Relaxed structures from a DFT study of the aqueous equilibrium [Ti(OH)4(H2O)2] ⇌ [TiO(OH)3]⁻ + 2 H2O + H⁺

They can include metastable forms and fragments. Learned potentials proposed many of the starting structures.

A dissolved species (5 H, 5 O and 1 Ti atoms, charge -1, singlet), relaxed in B3LYP-D4 in a continuum of water:
11
pbc="F F F"
Ti -0.072 -0.135 -0.019
O 0.28 1.123 -1.44
O 0.91 1.055 1.107
O -1.942 0.029 -0.137
O 0.749 -1.47 -1.075
O -0.273 -1.338 1.454
H 0.251 2.069 -1.237
H 0.911 0.798 2.041
H -2.277 0.537 -0.891
H 1.068 -1.159 -1.936
H 0.395 -1.508 2.133

A dissolved species with 12 outer waters (27 H, 16 O and 1 Ti atoms, charge -1, singlet), relaxed in B3LYP-D4 in a continuum of water:
44
pbc="F F F"
Ti 0.154 0.548 0.545
O -0.705 1.776 -0.274
O 1.71 0.115 -0.382
O 0.639 1.118 2.248
O -0.926 -0.991 0.718
H 2.046 0.62 -1.16
H 0.455 2.03 2.581
H -1.912 -0.936 0.66
O -0.389 -2.56 -1.501
H 0.584 -2.661 -1.386
H -0.642 -2.045 -0.698
O -1.256 -0.683 -3.273
H -1.504 -1.11 -4.105
H -0.888 -1.403 -2.693
O 2.559 1.44 -2.653
H 2.986 2.291 -2.474
H 1.615 1.665 -2.872
O -3.658 -0.803 0.42
H -4.023 -1.633 0.078
H -3.522 -0.229 -0.38
O -1.177 4.233 0.667
H -2.137 4.344 0.736
H -1.046 3.323 0.281
O -2.958 0.842 -1.615
H -2.49 0.273 -2.266
H -2.216 1.249 -1.108
O 0.019 3.684 3.066
H 0.802 4.249 3.144
H -0.425 3.973 2.228
O -0.093 1.858 -2.988
H -0.45 0.972 -3.216
H -0.3 1.934 -2.026
O 2.334 -2.492 -0.827
H 2.169 -1.523 -0.702
H 2.4 -2.815 0.098
O 2.345 -2.97 1.94
H 2.79 -3.708 2.382
H 1.374 -3.101 2.107
O -0.333 -3.083 2.292
H -0.728 -3.857 1.863
H -0.581 -2.312 1.712
O 2.754 -0.439 3.195
H 2.619 -1.306 2.756
H 2.008 0.123 2.884

A dissolved species with 12 outer waters (27 H, 16 O and 1 Ti atoms, charge -1, singlet), relaxed in B3LYP-D4 in a continuum of water:
44
pbc="F F F"
Ti 0.943 0.326 1.036
O 0.051 1.329 -0.037
O 2.589 -0.103 0.272
O 1.166 1.213 2.663
O 0.005 -1.258 1.354
H 2.639 -0.123 -0.717
H 1.183 2.202 2.684
H -0.944 -1.155 1.614
O -2.678 1.089 -0.016
H -2.827 0.637 -0.873
H -1.697 1.223 0
O -2.584 -0.648 2.142
H -2.721 -0.038 1.378
H -2.201 -0.079 2.849
O -1.21 0.853 4.062
H -0.348 0.989 3.596
H -1.557 1.746 4.206
O 3.647 -2.578 0.654
H 3.308 -1.647 0.602
H 4.612 -2.496 0.649
O 1.146 3.973 2.612
H 0.67 4.079 1.749
H 0.542 4.334 3.279
O -0.052 3.995 0.152
H -0.989 4.238 0.168
H -0.043 3.002 0.048
O -0.038 0.722 -2.625
H 0.04 1.543 -3.135
H 0.005 1.001 -1.663
O 2.317 -3.12 -1.774
H 2.884 -3.036 -0.975
H 1.404 -3.188 -1.395
O -2.598 -0.211 -2.531
H -3.121 0.086 -3.291
H -1.68 0.137 -2.681
O -2.43 -2.897 -2.033
H -2.512 -1.941 -2.272
H -2.342 -3.359 -2.88
O -0.115 -3.255 -0.529
H -0.928 -3.099 -1.062
H -0.084 -2.523 0.135
O 2.524 -0.448 -2.469
H 2.409 -1.419 -2.323
H 1.619 -0.097 -2.623

A dissolved species with 12 outer waters (27 H, 16 O and 1 Ti atoms, charge -1, singlet), relaxed in B3LYP-D4 in a continuum of water:
44
pbc="F F F"
Ti 0.45 0.37 -0.364
O 0.366 1.724 -1.396
O 1.696 -0.862 -1.046
O 0.96 0.883 1.353
O -1.209 -0.483 -0.248
H 2.272 -0.624 -1.812
H 1.019 1.836 1.622
H -1.813 -0.58 -1.023
O -1.641 -2.24 1.77
H -1.532 -1.617 1.006
H -1.129 -3.038 1.506
O -1.148 -2.972 -3.345
H -1.6 -3.822 -3.457
H -0.447 -3.141 -2.666
O -0.105 -0.603 3.384
H -0.657 -1.25 2.881
H 0.326 -0.063 2.673
O -1.757 1.168 4.577
H -1.149 0.495 4.163
H -1.676 1.028 5.533
O 0.189 4.255 -0.499
H 0.853 4.767 -0.985
H 0.252 3.333 -0.871
O 2.068 2.312 -3.371
H 1.395 2.124 -2.658
H 1.551 2.453 -4.177
O -2.754 -0.932 -2.482
H -3.621 -1.296 -2.247
H -2.231 -1.707 -2.812
O -1.077 3.704 3.814
H -1.308 2.792 4.126
H -0.832 4.19 4.615
O 3.283 -0.131 -3.196
H 3.062 -0.664 -3.975
H 2.872 0.755 -3.367
O 0.811 -3.329 -1.451
H 1.175 -2.408 -1.287
H 1.556 -3.843 -1.799
O -0.107 -4.403 0.906
H -0.652 -5.169 0.668
H 0.229 -4.052 0.045
O 1.045 3.528 2.044
H 0.287 3.628 2.668
H 0.729 3.886 1.181

A dissolved species with 12 outer waters (27 H, 16 O and 1 Ti atoms, charge -1, singlet), relaxed in B3LYP-D4 in a continuum of water:
44
pbc="F F F"
Ti -0.113 -1.254 0.126
O -0.217 0.401 -0.357
O 1.32 -2.058 -0.75
O 0.054 -1.383 1.982
O -1.708 -2.07 -0.374
H 1.442 -1.783 -1.694
H -0.628 -0.891 2.5
H -2.264 -1.626 -1.066
O -3.487 -1.981 1.795
H -2.875 -2.057 1.028
H -3.074 -1.287 2.347
O -4.305 1.081 -0.466
H -4.681 1.871 -0.882
H -3.529 1.407 0.052
O 3.982 -1.364 -0.205
H 3.937 -0.641 0.465
H 3.048 -1.664 -0.303
O 3.594 0.561 -2.223
H 3.868 -0.142 -1.589
H 3.043 1.154 -1.664
O -2.062 1.773 0.962
H -1.33 1.322 0.445
H -1.814 2.708 1.025
O -3.164 -0.694 -2.263
H -2.395 -0.214 -2.641
H -3.603 -0.038 -1.671
O 1.977 1.919 -0.386
H 1.718 2.852 -0.398
H 1.127 1.395 -0.371
O 2.268 -0.661 3.367
H 1.458 -0.943 2.865
H 1.93 -0.166 4.128
O 3.696 0.794 1.516
H 3.056 1.261 0.934
H 3.152 0.355 2.214
O -0.738 0.535 -2.979
H -0.535 0.591 -2.004
H -0.719 1.447 -3.307
O -2.018 0.081 3.103
H -2.047 0.497 3.977
H -2.058 0.815 2.441
O 1.594 -1.024 -3.322
H 0.786 -0.464 -3.32
H 2.316 -0.415 -3.035

A dissolved species with 12 outer waters (29 H, 17 O and 1 Ti atoms, charge -1, singlet), relaxed in B3LYP-D4 in a continuum of water:
47
pbc="F F F"
Ti -0.546 -0.038 -0.106
O -1.173 1.271 -1.007
O 0.995 -0.519 -1.127
O -0.286 0.816 1.573
O -1.925 -1.317 -0.156
H 1.13 -0.129 -2.021
H -0.45 1.778 1.54
H -2.778 -1.081 -0.592
O 0.474 -1.828 1.282
H 1.285 -1.476 1.716
H 0.799 -2.502 0.645
O 2.031 3.275 -0.09
H 2.423 2.384 0.112
H 2.75 3.915 0.021
O 2.565 -0.623 2.693
H 1.872 -0.364 3.354
H 3.21 -1.165 3.172
O 0.316 0.052 4.067
H -0.127 -0.822 4.112
H 0.042 0.389 3.17
O 1.496 0.64 -3.627
H 2.456 0.694 -3.75
H 1.228 1.531 -3.28
O 0.524 2.873 -2.436
H -0.152 2.318 -1.972
H 1.142 3.109 -1.71
O 1.31 -3.234 -1.002
H 0.384 -3.542 -1.135
H 1.265 -2.264 -1.197
O -4.335 -0.676 -1.398
H -4.455 -1.247 -2.172
H -4.11 0.215 -1.77
O -3.49 1.806 -2.183
H -3.324 1.9 -3.133
H -2.591 1.653 -1.774
O -1.428 -3.783 -1.128
H -1.637 -2.895 -0.729
H -1.691 -4.429 -0.455
O -0.964 -2.45 3.539
H -0.481 -2.354 2.683
H -0.602 -3.252 3.942
O 3.005 0.757 0.278
H 2.923 0.363 1.173
H 2.337 0.261 -0.257
O -0.681 3.535 0.663
H -1.015 2.892 0.001
H 0.281 3.564 0.471

A dissolved species with 12 outer waters (29 H, 17 O and 1 Ti atoms, charge -1, singlet), relaxed in B3LYP-D4 in a continuum of water:
47
pbc="F F F"
Ti -0.546 1.187 -0.561
O -1.44 2.305 -1.509
O 1.045 1.121 -1.599
O -0.502 2.141 1.08
O -1.736 -0.321 -0.704
H 0.994 1.666 -2.406
H -0.943 3.009 1.028
H -2.506 -0.094 -1.262
O 0.641 -0.29 0.77
H 1.441 0.138 1.172
H 0.973 -1.115 0.332
O -0.831 -2.612 -1.827
H -1.19 -1.78 -1.417
H -1.485 -3.297 -1.623
O 0.649 -3.929 2.079
H 1.372 -4.105 2.7
H 0.178 -3.14 2.448
O 2.904 0.903 1.68
H 3.307 0.834 0.773
H 3.444 0.329 2.244
O -0.639 -1.601 2.81
H -0.144 -1.106 2.112
H -1.532 -1.701 2.4
O 3.625 0.667 -0.918
H 2.688 0.827 -1.205
H 3.762 -0.3 -1.048
O -2.936 -1.71 1.297
H -3.658 -1.154 1.625
H -2.511 -1.177 0.573
O -2.069 4.459 0.02
H -1.489 5.192 -0.234
H -1.878 3.745 -0.641
O 0.011 2.931 -3.715
H -0.603 2.802 -2.947
H 0.353 3.831 -3.612
O 1.393 -2.679 -0.272
H 0.61 -2.779 -0.87
H 1.191 -3.213 0.534
O 3.872 -2.098 -1.24
H 2.999 -2.388 -0.876
H 4.533 -2.488 -0.648
O -3.662 1.051 -2.412
H -4.422 1.349 -1.891
H -2.917 1.645 -2.136
O -0.832 1.192 3.641
H -0.812 0.221 3.534
H -0.703 1.531 2.722

A dissolved species with 12 outer waters (29 H, 17 O and 1 Ti atoms, charge -1, singlet), relaxed in B3LYP-D4 in a continuum of water:
47
pbc="F F F"
Ti -0.704 1.272 0.003
O -1.653 2.194 -1.064
O 0.852 0.953 -1.054
O -0.652 2.486 1.482
O -1.878 -0.226 0.24
H 0.855 1.325 -1.967
H -1.182 3.29 1.335
H -2.732 -0.094 -0.216
O 0.659 0.141 1.577
H 0.294 0.263 2.474
H 1.072 -0.752 1.582
O 3.435 0.752 -0.303
H 2.474 0.864 -0.537
H 3.518 1.116 0.591
O -0.66 -3.46 1.909
H -1.174 -2.733 2.333
H -0.8 -3.298 0.943
O -3.993 0.868 -1.479
H -4.69 1.312 -0.973
H -3.205 1.465 -1.403
O -2.365 4.527 0.131
H -2.189 3.707 -0.398
H -3.29 4.45 0.406
O -1.056 -2.673 -0.699
H -0.207 -2.441 -1.14
H -1.386 -1.796 -0.383
O 1.245 -1.64 -1.876
H 1.063 -0.727 -1.536
H 2.067 -1.901 -1.395
O 0.929 1.754 -3.711
H 1.668 2.355 -3.887
H 1.225 0.876 -4.059
O 1.608 -0.814 -4.453
H 2.537 -0.917 -4.708
H 1.545 -1.201 -3.542
O -0.863 1.099 3.773
H -0.843 1.754 3.024
H -0.388 1.513 4.508
O 3.474 -2.029 -0.287
H 2.935 -2.246 0.506
H 3.565 -1.047 -0.249
O -2.168 -1.254 2.751
H -2.116 -0.88 1.835
H -1.735 -0.567 3.293
O 1.794 -2.369 1.893
H 2.189 -2.417 2.777
H 0.927 -2.858 1.956

A dissolved species with 12 outer waters (29 H, 17 O and 1 Ti atoms, charge -1, singlet), relaxed in B3LYP-D4 in a continuum of water:
47
pbc="F F F"
Ti -0.267 -0.122 0.368
O -1.159 0.91 -0.682
O 1.402 -0.07 -0.577
O -0.42 0.906 1.955
O -1.329 -1.683 0.18
H 1.374 0.51 -1.372
H -0.958 1.72 1.845
H -2.097 -1.568 -0.422
O 0.876 -1.504 1.794
H 1.654 -1.118 2.27
H 1.202 -2.361 1.418
O -1.446 0.275 -3.235
H -1.36 0.547 -2.277
H -1.978 0.971 -3.648
O 2.457 -2.365 -1.546
H 1.96 -2.589 -2.347
H 2.047 -1.522 -1.215
O -3.7 1.445 -0.186
H -2.741 1.265 -0.405
H -4.013 2.035 -0.888
O -0.379 3.408 -1.069
H -0.704 2.47 -0.947
H -1.006 3.815 -1.685
O -1.981 3.257 1.437
H -2.714 2.764 1.02
H -1.427 3.525 0.677
O 1.262 1.535 3.944
H 0.626 1.316 3.206
H 1.52 2.455 3.788
O 1.729 -3.859 0.661
H 2.003 -3.43 -0.184
H 0.802 -4.159 0.505
O -3.509 -1.164 -1.617
H -2.924 -0.819 -2.321
H -3.79 -0.357 -1.142
O 1.182 1.614 -2.852
H 0.808 2.37 -2.356
H 0.39 1.158 -3.2
O 3.789 0.514 0.529
H 4.437 -0.067 0.102
H 2.918 0.284 0.106
O -0.975 -4.326 0.305
H -1.391 -4.647 1.119
H -1.138 -3.34 0.3
O 3.04 -0.365 3.038
H 3.409 -0.015 2.192
H 2.518 0.381 3.417
